Relaxed structures from a DFT study of interstitial Cu at the As core of the 90° Shockley partial in GaAs (F-43m)

They can include metastable forms and reference structures, such as a clean host or a free molecule. Learned potentials proposed many of the starting structures, and made any amorphous part.

The defect in the dipole's cell (As288CuGa288, charge +1), relaxed in r2SCAN:
577
Lattice="19.6274 -19.6999 0.0151 21.968 19.6999 -0.0305 0 0 16.0337" pbc="T T T"
Ga 22.736 -15.998 0.009
As 22.628 -13.542 0.007
Ga 18.024 -12.693 0.009
As 10.981 -10.236 0.021
As 17.978 -10.238 0.007
Ga 20.299 -9.428 0.004
As 20.324 -6.971 0.004
Ga 22.641 -6.153 -0.001
Ga 29.483 -6.236 0.01
Ga 8.593 -6.114 0.019
As 29.512 -3.786 -0.002
As 36.194 -3.752 0.014
As 8.502 -3.659 0.019
As 22.757 -3.693 -0.003
Ga 3.809 -2.868 0.016
Ga 18.19 -2.864 -0.001
As 18.534 -0.421 -0.001
Ga 1.113 0.416 0.019
As 21.146 2.873 -0.005
Ga 23.477 3.708 -0.006
Ga 16.645 3.751 -0.001
As 30.617 6.077 0.043
As 16.712 6.186 0.004
As 23.584 6.163 -0.001
Ga 19.003 6.995 -0.002
Ga 25.912 6.974 0.005
As 12.133 9.405 -0.016
As 19.02 9.443 0.004
As 25.947 9.435 0.001
Ga 14.427 10.202 0.023
Ga 21.317 10.266 -0.004
Ga 28.272 10.258 0.013
As 21.276 12.723 -0.007
As 28.246 12.722 -0.003
Ga 16.668 13.489 0.003
Ga 23.58 13.542 -0.009
As 23.469 15.998 -0.019
Ga 18.832 16.807 -0.012
As 3.449 -0.418 0.078
Ga 7.91 0.395 0.059
Ga 30.636 3.579 0.072
As 14.394 12.644 0.062
Ga 31.811 -3.079 0.164
Ga 13.89 0.618 0.268
As 32.277 -0.691 0.588
Ga 11.646 0.606 1.302
As 34.515 -0.572 1.657
Ga 12.178 -6.046 1.944
As 12.241 -3.566 1.852
As 28.723 -0.509 1.947
Ga 24.325 0.425 1.929
Ga 39.29 0.448 1.945
As 10.975 2.928 1.894
Ga 34.339 3.77 1.946
Ga 8.708 7.002 1.944
As 17.007 -16.804 1.99
Ga 19.318 -15.974 2.014
As 19.182 -13.525 2.013
As 26.05 -13.512 1.987
Ga 14.521 -12.703 2.015
Ga 21.49 -12.712 2.01
As 21.442 -10.259 2.007
As 28.305 -10.267 1.986
As 14.48 -10.234 2.011
Ga 30.614 -9.52 1.998
Ga 9.813 -9.381 2.032
Ga 16.818 -9.415 2.014
Ga 23.744 -9.439 2.006
As 30.596 -7.092 2.003
As 16.844 -6.953 2.019
As 23.76 -6.988 2.003
As 9.828 -6.893 2.019
Ga 26.063 -6.191 1.998
Ga 19.182 -6.146 2.011
As 5.023 -3.672 2.029
As 19.305 -3.687 2.015
As 26.143 -3.735 1.995
Ga 28.442 -2.965 2.008
Ga 35.044 -3.01 2.037
Ga 21.64 -2.856 1.999
Ga 14.685 -2.806 1.978
As 21.971 -0.408 1.981
Ga 17.501 0.413 2.029
As 4.244 2.869 1.999
As 17.72 2.87 2.002
As 24.646 2.871 1.985
Ga 6.5 3.748 1.96
Ga 20.022 3.702 2.002
Ga 27.021 3.664 1.998
Ga 13.216 3.817 1.967
As 27.093 6.133 2.001
As 13.273 6.236 1.999
As 20.129 6.157 2.002
As 34.116 6.186 2.004
Ga 29.439 6.937 2.042
Ga 15.576 6.983 2.008
Ga 22.435 6.989 2.002
As 15.579 9.42 2.022
As 22.47 9.447 2.002
As 29.465 9.424 2.016
Ga 17.865 10.246 2.008
Ga 24.785 10.271 2.003
As 17.824 12.698 2.007
As 24.758 12.731 1.998
Ga 20.111 13.524 1.998
Ga 27.077 13.567 2.004
As 19.999 15.982 1.984
Ga 22.284 16.815 1.982
As 21.963 19.274 1.984
Ga 32.878 -6.309 2.107
Ga 7.344 -2.793 2.065
As 15.212 -0.398 2.058
Ga 4.651 0.421 2.066
As 32.807 -3.871 2.217
As 7.032 -0.341 2.204
As 31.778 2.668 2.168
Ga 30.971 0.314 2.414
Cu 33.985 1.466 2.722
As 11.757 -0.362 3.632
Ga 11.192 -2.749 3.913
As 38.149 -0.422 3.92
Ga 27.627 0.397 3.913
Ga 9.864 3.795 3.923
As 9.851 6.227 3.94
As 20.45 -16.822 4.021
Ga 22.745 -15.995 4.022
As 15.693 -13.526 4.023
As 22.626 -13.546 4.015
Ga 18.024 -12.705 4.019
Ga 24.918 -12.727 4.007
As 24.866 -10.281 4.007
As 10.981 -10.247 4.032
As 17.978 -10.25 4.015
Ga 27.161 -9.488 3.996
Ga 13.308 -9.376 4.011
Ga 20.3 -9.437 4.012
As 27.151 -7.055 4.003
As 20.326 -6.981 4.01
As 13.324 -6.892 3.985
Ga 29.459 -6.349 4.009
Ga 22.638 -6.155 4.006
Ga 15.682 -6.103 4.022
Ga 8.671 -5.998 4.029
As 29.442 -3.933 3.999
As 22.751 -3.7 4.002
As 36.22 -3.744 4.033
As 15.777 -3.639 4.029
As 8.698 -3.493 4.032
Ga 3.784 -2.88 4.021
Ga 25.063 -2.882 3.997
Ga 18.16 -2.845 4.016
As 3.445 -0.424 4.019
As 25.331 -0.427 3.975
Ga 1.133 0.424 3.995
Ga 14.056 0.396 4.045
Ga 20.87 0.424 4.019
As 28.163 2.817 4.022
As 14.29 2.868 3.954
As 21.159 2.874 4.001
As 7.58 2.994 3.989
Ga 16.583 3.683 4
Ga 23.49 3.704 3.993
Ga 37.861 3.726 3.978
As 16.683 6.139 4.009
As 23.598 6.165 3.999
Ga 12.14 7.011 4.001
Ga 18.98 6.964 4.005
Ga 25.926 6.987 4.001
Ga 32.922 6.968 4.046
As 12.129 9.439 4.007
As 19.008 9.419 4.006
As 25.969 9.456 4.002
Ga 14.437 10.193 4.033
Ga 21.305 10.252 4.006
Ga 28.3 10.298 4.011
As 21.267 12.709 4.002
As 28.306 12.782 4.001
Ga 16.678 13.49 4.015
Ga 23.57 13.531 3.999
As 23.453 15.986 3.989
Ga 18.85 16.802 3.987
As 18.523 -0.403 4.073
Ga 35.872 0.484 4.089
As 35.454 2.954 4.074
Ga 30.597 3.573 4.139
As 30.602 6.069 4.068
As 14.415 12.626 4.071
Ga 31.649 -3.059 4.239
Ga 8.073 0.604 4.289
As 31.144 -0.655 4.758
Ga 10.312 0.595 5.328
As 28.845 -0.633 5.761
As 10.946 2.918 5.905
As 16.987 -16.818 6.038
Ga 19.302 -15.987 6.029
As 19.174 -13.535 6.027
As 26.049 -13.509 6.025
Ga 14.52 -12.686 6.031
Ga 21.484 -12.72 6.022
As 21.436 -10.266 6.019
As 28.31 -10.267 6
As 14.49 -10.224 6.01
Ga 30.61 -9.493 6.027
Ga 9.812 -9.382 6.036
Ga 16.824 -9.415 6.018
Ga 23.738 -9.446 6.009
As 30.6 -7.062 6.035
As 16.855 -6.959 6.011
As 23.752 -6.997 6.011
As 9.825 -6.895 6.032
Ga 26.056 -6.211 6.008
Ga 19.188 -6.149 6.013
Ga 12.174 -6.047 6.01
As 26.116 -3.763 6.008
As 4.998 -3.702 6.017
As 19.312 -3.694 6.008
As 12.228 -3.562 6.006
Ga 28.412 -3.037 5.983
Ga 35.077 -2.958 6.035
Ga 21.646 -2.863 6.008
Ga 7.305 -2.813 6.015
As 34.774 -0.487 5.973
As 21.979 -0.416 6.016
Ga 24.292 0.439 5.996
Ga 39.287 0.429 5.963
As 4.241 2.874 6.015
As 17.699 2.866 6.009
As 24.624 2.882 6.005
Ga 13.236 3.709 5.968
Ga 20.015 3.69 6.002
Ga 26.98 3.697 5.997
Ga 6.507 3.751 6.019
As 13.26 6.158 5.988
As 20.124 6.15 6.008
As 27.078 6.157 6.013
As 34.155 6.188 6.036
Ga 8.714 6.994 5.962
Ga 15.556 6.956 6.014
Ga 22.434 6.977 6.003
Ga 29.421 6.963 6.045
As 15.573 9.4 6.034
As 22.467 9.436 6.007
As 29.458 9.442 6.021
Ga 17.864 10.225 6.01
Ga 24.782 10.256 6.006
As 17.832 12.676 6.008
As 24.749 12.715 6.001
Ga 20.113 13.527 6.005
Ga 27.065 13.544 5.999
As 20.003 15.988 5.998
Ga 22.29 16.822 5.994
As 21.995 19.285 5.975
Ga 32.894 -6.299 6.089
Ga 14.64 -2.778 6.056
As 6.751 -0.404 6.095
Ga 4.473 0.412 6.057
Ga 17.325 0.421 6.069
Ga 34.201 3.739 6.105
As 32.862 -3.862 6.163
As 14.932 -0.33 6.196
As 31.905 2.822 6.172
Ga 32.535 0.441 6.45
As 10.199 -0.389 7.638
Ga 10.813 -2.775 7.914
As 25.494 -0.423 7.932
Ga 27.881 0.415 7.889
Ga 35.927 0.395 7.925
Ga 9.879 3.765 7.924
As 20.446 -16.825 8.035
Ga 22.738 -15.996 8.03
As 15.688 -13.52 8.034
As 22.632 -13.54 8.026
Ga 18.014 -12.701 8.032
Ga 24.914 -12.683 8.016
As 10.978 -10.235 8.045
As 17.974 -10.244 8.027
As 24.88 -10.24 8.015
Ga 13.315 -9.406 8.019
Ga 20.295 -9.431 8.023
Ga 27.184 -9.445 8.003
As 20.323 -6.973 8.022
As 27.197 -6.997 8.013
As 13.354 -6.936 7.992
Ga 22.64 -6.153 8.017
Ga 29.5 -6.212 8.031
Ga 8.591 -6.112 8.037
Ga 15.704 -6.134 8.018
As 29.552 -3.754 8.022
As 36.227 -3.796 8.019
As 8.5 -3.658 8.036
As 15.83 -3.68 8.011
As 22.756 -3.693 8.015
Ga 3.81 -2.87 8.035
Ga 18.188 -2.865 8.016
Ga 25.073 -2.866 8.006
As 18.532 -0.421 8.016
As 38.223 -0.433 7.976
Ga 20.849 0.426 8
As 35.452 2.835 8.038
As 7.635 2.874 7.999
As 21.144 2.875 8.011
As 28.179 2.854 7.983
As 14.364 2.998 8.006
Ga 23.473 3.71 8.008
Ga 37.763 3.726 8.014
Ga 16.646 3.75 8.014
As 9.845 6.198 7.96
As 16.713 6.185 8.019
As 23.582 6.164 8.014
Ga 12.142 6.972 7.99
Ga 19.004 6.994 8.014
Ga 25.91 6.976 8.019
Ga 32.928 6.984 8.037
As 12.134 9.403 8
As 19.021 9.442 8.018
As 25.945 9.436 8.017
Ga 14.429 10.197 8.039
Ga 21.318 10.264 8.012
Ga 28.271 10.258 8.027
As 21.277 12.72 8.011
As 28.245 12.722 8.012
Ga 16.683 13.459 8.012
Ga 23.581 13.541 8.008
As 23.471 15.997 8.001
Ga 18.847 16.799 8.006
As 3.454 -0.419 8.098
Ga 1.119 0.416 8.051
Ga 7.909 0.394 8.076
Ga 30.571 3.626 8.116
As 30.6 6.109 8.051
As 14.402 12.637 8.079
Ga 31.86 -3.028 8.22
Ga 13.89 0.617 8.284
As 32.416 -0.636 8.726
Ga 11.646 0.606 9.318
As 34.701 -0.617 9.776
As 12.24 -3.565 9.869
Ga 24.32 0.427 9.945
As 10.975 2.927 9.911
As 16.991 -16.812 10.029
Ga 19.298 -15.98 10.035
As 19.178 -13.529 10.031
As 26.051 -13.511 10.004
Ga 14.475 -12.731 10.037
Ga 21.486 -12.713 10.027
As 14.468 -10.253 10.028
As 21.443 -10.26 10.023
As 28.306 -10.266 10.002
Ga 30.615 -9.52 10.014
Ga 16.805 -9.426 10.032
Ga 23.745 -9.436 10.022
As 30.601 -7.092 10.018
As 16.84 -6.96 10.036
As 23.766 -6.984 10.019
As 9.826 -6.888 10.036
Ga 26.069 -6.181 10.013
Ga 19.177 -6.149 10.027
Ga 12.177 -6.044 9.961
As 5.022 -3.674 10.048
As 19.302 -3.69 10.031
As 26.156 -3.723 10.008
Ga 35.096 -3.037 10.033
Ga 21.636 -2.856 10.015
Ga 28.458 -2.941 10.02
Ga 14.684 -2.805 9.995
As 28.771 -0.481 9.95
As 21.967 -0.408 9.998
Ga 17.501 0.414 10.047
Ga 39.277 0.435 9.997
As 4.247 2.868 10.018
As 17.721 2.871 10.02
As 24.635 2.873 10.003
Ga 34.15 3.588 10.032
Ga 6.502 3.749 9.977
Ga 20.023 3.703 10.021
Ga 27.003 3.671 10.016
Ga 13.217 3.815 9.984
As 27.087 6.139 10.019
As 34.102 6.086 10.017
As 13.274 6.233 10.015
As 20.128 6.16 10.021
Ga 8.709 7.002 9.96
Ga 15.577 6.979 10.024
Ga 22.436 6.989 10.021
As 15.582 9.414 10.038
As 22.47 9.447 10.021
As 29.461 9.435 10.034
Ga 17.869 10.24 10.026
Ga 24.785 10.27 10.021
As 17.828 12.689 10.029
As 24.757 12.731 10.017
Ga 20.112 13.523 10.017
Ga 27.077 13.565 10.022
As 20.001 15.978 10.009
Ga 22.282 16.815 10.003
As 21.958 19.273 10.008
Ga 9.811 -9.375 10.052
Ga 32.885 -6.317 10.124
Ga 7.343 -2.794 10.083
As 15.212 -0.397 10.076
Ga 4.651 0.42 10.088
Ga 29.43 6.95 10.06
As 32.848 -3.884 10.24
As 7.032 -0.342 10.222
As 31.706 2.77 10.153
Ga 31.01 0.396 10.439
As 11.758 -0.362 11.649
Ga 11.192 -2.749 11.93
As 38.069 -0.426 11.934
Ga 27.636 0.398 11.913
Ga 35.691 0.424 11.894
Ga 9.864 3.794 11.94
As 20.451 -16.824 12.033
Ga 22.743 -15.996 12.037
As 15.684 -13.533 12.031
As 22.625 -13.547 12.03
Ga 18.01 -12.71 12.031
Ga 24.917 -12.727 12.023
As 10.981 -10.25 12.045
As 17.975 -10.254 12.03
As 24.866 -10.281 12.022
Ga 27.16 -9.489 12.011
Ga 13.305 -9.376 12.022
Ga 20.295 -9.438 12.027
As 27.151 -7.055 12.017
As 20.326 -6.982 12.025
As 13.323 -6.891 12
Ga 29.459 -6.35 12.02
Ga 22.638 -6.155 12.02
Ga 15.681 -6.103 12.037
Ga 8.67 -5.996 12.047
As 29.447 -3.935 12.004
As 22.751 -3.699 12.015
As 15.777 -3.639 12.046
Ga 3.781 -2.881 12.04
Ga 25.063 -2.879 12.007
Ga 18.159 -2.845 12.033
As 3.441 -0.426 12.038
As 25.338 -0.425 11.985
Ga 1.125 0.419 12.019
Ga 20.87 0.424 12.037
As 28.148 2.823 12.04
As 14.29 2.869 11.972
As 21.159 2.875 12.021
As 35.425 2.867 12.007
As 7.58 2.992 12.006
Ga 16.584 3.684 12.018
Ga 23.491 3.705 12.016
Ga 37.764 3.712 11.989
As 16.683 6.139 12.028
As 9.85 6.225 11.956
As 23.597 6.166 12.02
Ga 12.14 7.008 12.017
Ga 18.98 6.966 12.025
Ga 25.926 6.987 12.022
Ga 32.936 6.961 12.023
As 12.129 9.435 12.022
As 19.006 9.421 12.03
As 25.969 9.456 12.022
Ga 14.438 10.183 12.049
Ga 21.304 10.252 12.025
Ga 28.299 10.297 12.033
As 21.265 12.709 12.023
As 28.305 12.782 12.021
Ga 16.68 13.482 12.039
Ga 23.568 13.531 12.018
As 23.449 15.986 12.011
Ga 18.842 16.82 12.002
As 36.226 -3.765 12.057
As 8.698 -3.492 12.05
As 18.523 -0.403 12.09
Ga 14.056 0.396 12.063
Ga 30.559 3.618 12.138
As 30.597 6.101 12.089
As 14.42 12.611 12.085
Ga 31.656 -3.065 12.235
Ga 8.074 0.603 12.307
As 31.131 -0.659 12.732
Ga 10.312 0.595 13.345
As 28.844 -0.639 13.765
As 34.756 -0.471 13.929
As 10.946 2.918 13.922
As 16.981 -16.819 14.017
Ga 19.293 -15.99 14.032
As 19.171 -13.536 14.037
As 26.048 -13.511 14.041
Ga 14.518 -12.683 14.03
Ga 21.48 -12.722 14.036
As 21.434 -10.267 14.033
As 28.307 -10.271 14.015
As 14.489 -10.222 14.021
Ga 30.608 -9.498 14.041
Ga 9.813 -9.382 14.046
Ga 16.824 -9.414 14.031
Ga 23.735 -9.448 14.024
As 30.595 -7.069 14.048
As 16.855 -6.958 14.026
As 23.749 -6.999 14.026
As 9.826 -6.896 14.047
Ga 26.052 -6.214 14.021
Ga 19.189 -6.148 14.028
Ga 12.174 -6.046 14.025
As 26.11 -3.766 14.018
As 4.998 -3.703 14.035
As 19.314 -3.694 14.023
As 12.228 -3.562 14.023
Ga 28.406 -3.043 13.985
Ga 21.648 -2.863 14.022
Ga 35.058 -2.937 14.037
Ga 7.305 -2.813 14.033
As 21.983 -0.416 14.031
Ga 24.299 0.438 14.009
Ga 39.238 0.42 13.953
As 4.241 2.873 14.029
As 17.699 2.866 14.028
As 24.63 2.881 14.029
Ga 13.236 3.709 13.986
Ga 20.015 3.69 14.021
Ga 26.99 3.694 14.025
Ga 34.234 3.715 14.028
Ga 6.506 3.75 14.035
As 13.26 6.159 14.006
As 20.123 6.15 14.027
As 27.081 6.154 14.035
As 34.161 6.171 14.022
Ga 8.713 6.991 13.977
Ga 15.556 6.956 14.033
Ga 22.434 6.977 14.023
As 22.467 9.436 14.026
As 29.46 9.441 14.046
Ga 17.861 10.231 14.034
Ga 24.781 10.256 14.025
As 17.825 12.684 14.04
As 24.748 12.715 14.02
Ga 20.107 13.533 14.024
Ga 27.064 13.544 14.018
As 19.992 15.993 14.015
Ga 22.279 16.826 14.013
As 21.964 19.286 13.989
Ga 32.891 -6.311 14.094
Ga 14.64 -2.777 14.072
As 6.752 -0.404 14.113
Ga 4.473 0.411 14.072
Ga 17.325 0.422 14.087
As 31.924 2.817 14.139
Ga 29.424 6.96 14.073
As 15.572 9.4 14.054
As 32.856 -3.88 14.161
As 14.933 -0.329 14.213
Ga 32.513 0.427 14.4
As 10.2 -0.39 15.655
Ga 10.814 -2.775 15.931
As 25.497 -0.427 15.947
Ga 27.887 0.407 15.9
Ga 35.886 0.396 15.895
Ga 9.879 3.765 15.941
As 20.443 -16.825 16.04
As 15.699 -13.507 16.037
Ga 24.911 -12.687 16.032
As 24.874 -10.246 16.031
Ga 27.178 -9.456 16.019
Ga 13.319 -9.404 16.028
As 27.183 -7.011 16.028
As 13.356 -6.935 16.008
Ga 15.706 -6.133 16.033
As 15.831 -3.679 16.028
Ga 25.075 -2.87 16.02
As 38.19 -0.427 15.992
Ga 20.853 0.425 16.015
As 28.215 2.843 16.008
As 7.635 2.875 16.016
As 35.497 2.863 15.989
As 14.364 2.999 16.023
Ga 37.807 3.744 15.993
As 9.844 6.199 15.977
Ga 12.142 6.973 16.007
Ga 32.929 6.984 16.008
